Relaxed crystal structures

AcPS (Pnma), relaxed in r2SCAN+rVV10:
{"group": "Pnma", "cell": {"a": 5.912, "b": 5.791, "c": 17.754}, "sites": [["Ac", "4c", 0.9777, 0.25, 0.1504], ["Ac", "4c", 0.4795, 0.75, 0.1356], ["S", "4c", 0.9821, 0.25, 0.3205], ["S", "4c", 0.4822, 0.75, 0.3098], ["P", "8d", 0.1821, 0.0534, 0.0027]]}

AcAsS (Pnma), relaxed in r2SCAN+rVV10:
{"group": "Pnma", "cell": {"a": 5.918, "b": 5.885, "c": 18.109}, "sites": [["Ac", "4c", 0.9844, 0.25, 0.1502], ["Ac", "4c", 0.486, 0.75, 0.1423], ["S", "4c", 0.9874, 0.25, 0.3174], ["S", "4c", 0.4874, 0.75, 0.3113], ["As", "8d", 0.2068, 0.0369, 0.002]]}

AcAsS (P21/m), relaxed in r2SCAN+rVV10:
{"group": "P2_1/m", "cell": {"a": 4.21, "b": 4.061, "c": 9.133, "beta": 91.36}, "sites": [["Ac", "2e", 0.7367, 0.25, 0.2919], ["S", "2e", 0.7563, 0.25, 0.6271], ["As", "2e", 0.19, 0.25, 0.0054]]}

WSeS (Pnnm), relaxed in r2SCAN+rVV10:
{"group": "Pnnm", "cell": {"a": 12.895, "b": 5.588, "c": 3.234}, "sites": [["W", "4g", 0.2501, 0.3451, 0], ["S", "4g", 0.1324, 0.6778, 0], ["Se", "4g", 0.3829, 0.6795, 0]]}

WSeS (C2/m), relaxed in r2SCAN+rVV10:
{"group": "C2/m", "cell": {"a": 5.594, "b": 9.694, "c": 12.927, "beta": 90.15}, "sites": [["W", "4i", 0.6589, 0, 0.2465], ["W", "8j", 0.6592, 0.3334, 0.247], ["Se", "4i", 0.324, 0, 0.1139], ["S", "8j", 0.3254, 0.333, 0.1292], ["S", "4i", 0.327, 0, 0.3639], ["Se", "8j", 0.3262, 0.3338, 0.379]]}
